Relaxed structures: Zn15In

In Zn15In, one Zn atom in 45 (site 3 of 5) was replaced by Sn or Au. All runs used one cell of 48 atoms, in which the atoms and the lattice relaxed.

Zn15In (P-6m2), relaxed in r2SCAN:
{"group": "P-6m2", "cell": {"a": 5.238, "c": 10.373}, "sites": [["In", "1b", 0, 0, 0.5], ["Zn", "1a", 0, 0, 0], ["Zn", "2h", "1/3", "2/3", 0.2545], ["Zn", "3j", 0.0027, 0.5014, 0], ["Zn", "3k", 0.5004, 0.0008, 0.5], ["Zn", "6n", 0.3344, 0.1672, 0.2324]]}

Zn15In (P-6m2), relaxed in PBEsol:
{"group": "P-6m2", "cell": {"a": 5.236, "c": 10.144}, "sites": [["In", "1b", 0, 0, 0.5], ["Zn", "1a", 0, 0, 0], ["Zn", "2h", "1/3", "2/3", 0.2547], ["Zn", "3j", 0.0027, 0.5014, 0], ["Zn", "3k", 0.5005, 0.001, 0.5], ["Zn", "6n", 0.3351, 0.1675, 0.2347]]}

Zn15In (P-6m2), relaxed in HSE06:
{"group": "P-6m2", "cell": {"a": 5.333, "c": 10.465}, "sites": [["In", "1b", 0, 0, 0.5], ["Zn", "1a", 0, 0, 0], ["Zn", "2h", "1/3", "2/3", 0.2511], ["Zn", "3j", 0.0019, 0.5009, 0], ["Zn", "3k", 0.5001, 0.0001, 0.5], ["Zn", "6n", 0.3346, 0.1673, 0.2363]]}

Sn substituting for Zn (site 3 of 5) in Zn15In (P-6m2), 1 in 45, relaxed in r2SCAN:
{"group": "Amm2", "cell": {"a": 10.52, "b": 15.781, "c": 9.095}, "sites": [["In", "2b", 0.5, 0, 0.6646], ["In", "4e", 0.5, 0.1675, 0.1642], ["Sn", "2a", 0, 0, 0.1642], ["Zn", "2a", 0, 0, 0.6688], ["Zn", "2b", 0.5, 0, 0.1665], ["Zn", "4c", 0.2298, 0, 0.5016], ["Zn", "4c", 0.2716, 0, 0.9986], ["Zn", "4d", 0, 0.0863, 0.4265], ["Zn", "4d", 0, 0.0878, 0.9071], ["Zn", "4d", 0, 0.1667, 0.6649], ["Zn", "4d", 0, 0.1732, 0.1649], ["Zn", "4d", 0, 0.2477, 0.4159], ["Zn", "4e", 0.5, 0.0837, 0.4155], ["Zn", "4e", 0.5, 0.0843, 0.9137], ["Zn", "4e", 0.5, 0.1664, 0.6657], ["Zn", "4e", 0.5, 0.2498, 0.9145], ["Zn", "8f", 0.2301, 0.1667, 0], ["Zn", "8f", 0.2331, 0.2498, 0.7512], ["Zn", "8f", 0.2337, 0.0837, 0.7514], ["Zn", "8f", 0.2499, 0.0836, 0.2528], ["Zn", "8f", 0.2596, 0.167, 0.5019]]}

Sn substituting for Zn (site 3 of 5) in Zn15In (P-6m2), 1 in 45, relaxed in PBEsol:
{"group": "Amm2", "cell": {"a": 10.17, "b": 15.837, "c": 9.121}, "sites": [["In", "2b", 0.5, 0, 0.6687], ["In", "4e", 0.5, 0.1675, 0.1695], ["Sn", "2a", 0, 0, 0.1697], ["Zn", "2a", 0, 0, 0.6647], ["Zn", "2b", 0.5, 0, 0.167], ["Zn", "4c", 0.2328, 0, 0.8324], ["Zn", "4c", 0.2682, 0, 0.335], ["Zn", "4d", 0, 0.0862, 0.9071], ["Zn", "4d", 0, 0.0876, 0.4265], ["Zn", "4d", 0, 0.1668, 0.6684], ["Zn", "4d", 0, 0.173, 0.1681], ["Zn", "4d", 0, 0.2478, 0.9174], ["Zn", "4e", 0.5, 0.0835, 0.9179], ["Zn", "4e", 0.5, 0.0845, 0.4198], ["Zn", "4e", 0.5, 0.1664, 0.6678], ["Zn", "4e", 0.5, 0.2499, 0.9189], ["Zn", "8f", 0.2329, 0.1663, 0.3332], ["Zn", "8f", 0.2363, 0.2494, 0.5814], ["Zn", "8f", 0.2363, 0.0839, 0.5822], ["Zn", "8f", 0.2507, 0.0836, 0.0799], ["Zn", "8f", 0.2545, 0.1672, 0.8314]]}

Sn substituting for Zn (site 3 of 5) in Zn15In (P-6m2), 1 in 45, relaxed in HSE06:
{"group": "Amm2", "cell": {"a": 10.523, "b": 16.083, "c": 9.283}, "sites": [["In", "2b", 0.5, 0, 0.6655], ["In", "4e", 0.5, 0.1674, 0.165], ["Sn", "2a", 0, 0, 0.1649], ["Zn", "2a", 0, 0, 0.6695], ["Zn", "2b", 0.5, 0, 0.1662], ["Zn", "4c", 0.2354, 0, 0.5012], ["Zn", "4c", 0.2644, 0, 0.9981], ["Zn", "4d", 0, 0.0857, 0.4268], ["Zn", "4d", 0, 0.0875, 0.9081], ["Zn", "4d", 0, 0.1667, 0.6655], ["Zn", "4d", 0, 0.1728, 0.1649], ["Zn", "4d", 0, 0.2479, 0.4158], ["Zn", "4e", 0.5, 0.0837, 0.4165], ["Zn", "4e", 0.5, 0.0842, 0.9146], ["Zn", "4e", 0.5, 0.1665, 0.6661], ["Zn", "4e", 0.5, 0.2498, 0.4155], ["Zn", "8f", 0.235, 0.1668, 0.9994], ["Zn", "8f", 0.2373, 0.2496, 0.751], ["Zn", "8f", 0.2375, 0.0838, 0.7506], ["Zn", "8f", 0.2498, 0.0835, 0.2522], ["Zn", "8f", 0.2528, 0.1669, 0.5013]]}

Au substituting for Zn (site 3 of 5) in Zn15In (P-6m2), 1 in 45, relaxed in r2SCAN:
{"group": "Amm2", "cell": {"a": 10.303, "b": 15.779, "c": 9.106}, "sites": [["Au", "2a", 0, 0, 0.1661], ["In", "2b", 0.5, 0, 0.6675], ["In", "4e", 0.5, 0.1666, 0.1666], ["Zn", "2a", 0, 0, 0.6683], ["Zn", "2b", 0.5, 0, 0.167], ["Zn", "4c", 0.2355, 0, 0.4997], ["Zn", "4c", 0.2505, 0, 0.9998], ["Zn", "4d", 0, 0.0843, 0.4212], ["Zn", "4d", 0, 0.0846, 0.9148], ["Zn", "4d", 0, 0.1667, 0.6653], ["Zn", "4d", 0, 0.169, 0.165], ["Zn", "4d", 0, 0.2485, 0.4163], ["Zn", "4e", 0.5, 0.083, 0.4167], ["Zn", "4e", 0.5, 0.0836, 0.9169], ["Zn", "4e", 0.5, 0.1667, 0.6671], ["Zn", "4e", 0.5, 0.2498, 0.4165], ["Zn", "8f", 0.2333, 0.0833, 0.2506], ["Zn", "8f", 0.2333, 0.0838, 0.7504], ["Zn", "8f", 0.2333, 0.2496, 0.7501], ["Zn", "8f", 0.2353, 0.1671, 0.9986], ["Zn", "8f", 0.2518, 0.1666, 0.5]]}

Au substituting for Zn (site 3 of 5) in Zn15In (P-6m2), 1 in 45, relaxed in PBEsol:
{"group": "Amm2", "cell": {"a": 10.097, "b": 15.736, "c": 9.106}, "sites": [["Au", "2a", 0, 0, 0.833], ["In", "2b", 0.5, 0, 0.3346], ["In", "4e", 0.5, 0.1665, 0.8337], ["Zn", "2a", 0, 0, 0.3351], ["Zn", "2b", 0.5, 0, 0.8341], ["Zn", "4c", 0.2373, 0, 0.1661], ["Zn", "4c", 0.252, 0, 0.6663], ["Zn", "4d", 0, 0.0843, 0.0881], ["Zn", "4d", 0, 0.0846, 0.5816], ["Zn", "4d", 0, 0.1666, 0.3321], ["Zn", "4d", 0, 0.169, 0.8316], ["Zn", "4d", 0, 0.2485, 0.0831], ["Zn", "4e", 0.5, 0.0829, 0.0838], ["Zn", "4e", 0.5, 0.0836, 0.584], ["Zn", "4e", 0.5, 0.1667, 0.3343], ["Zn", "4e", 0.5, 0.2497, 0.0836], ["Zn", "8f", 0.235, 0.2496, 0.4163], ["Zn", "8f", 0.2351, 0.0832, 0.9172], ["Zn", "8f", 0.2351, 0.0839, 0.4171], ["Zn", "8f", 0.2371, 0.1672, 0.6647], ["Zn", "8f", 0.2535, 0.1664, 0.1664]]}

Au substituting for Zn (site 3 of 5) in Zn15In (P-6m2), 1 in 45, relaxed in HSE06:
{"group": "Amm2", "cell": {"a": 10.407, "b": 16.045, "c": 9.262}, "sites": [["Au", "2a", 0, 0, 0.1668], ["In", "2b", 0.5, 0, 0.6679], ["In", "4e", 0.5, 0.1665, 0.1669], ["Zn", "2a", 0, 0, 0.6685], ["Zn", "2b", 0.5, 0, 0.1667], ["Zn", "4c", 0.2394, 0, 0.4997], ["Zn", "4c", 0.2468, 0, 0.9996], ["Zn", "4d", 0, 0.0838, 0.4205], ["Zn", "4d", 0, 0.0844, 0.916], ["Zn", "4d", 0, 0.1668, 0.6657], ["Zn", "4d", 0, 0.1683, 0.165], ["Zn", "4d", 0, 0.2487, 0.4163], ["Zn", "4e", 0.5, 0.083, 0.417], ["Zn", "4e", 0.5, 0.0834, 0.9174], ["Zn", "4e", 0.5, 0.1667, 0.6669], ["Zn", "4e", 0.5, 0.2495, 0.4169], ["Zn", "8f", 0.2344, 0.083, 0.2502], ["Zn", "8f", 0.2365, 0.0839, 0.7504], ["Zn", "8f", 0.2366, 0.2496, 0.7499], ["Zn", "8f", 0.2392, 0.1672, 0.9984], ["Zn", "8f", 0.25, 0.1664, 0.4997]]}
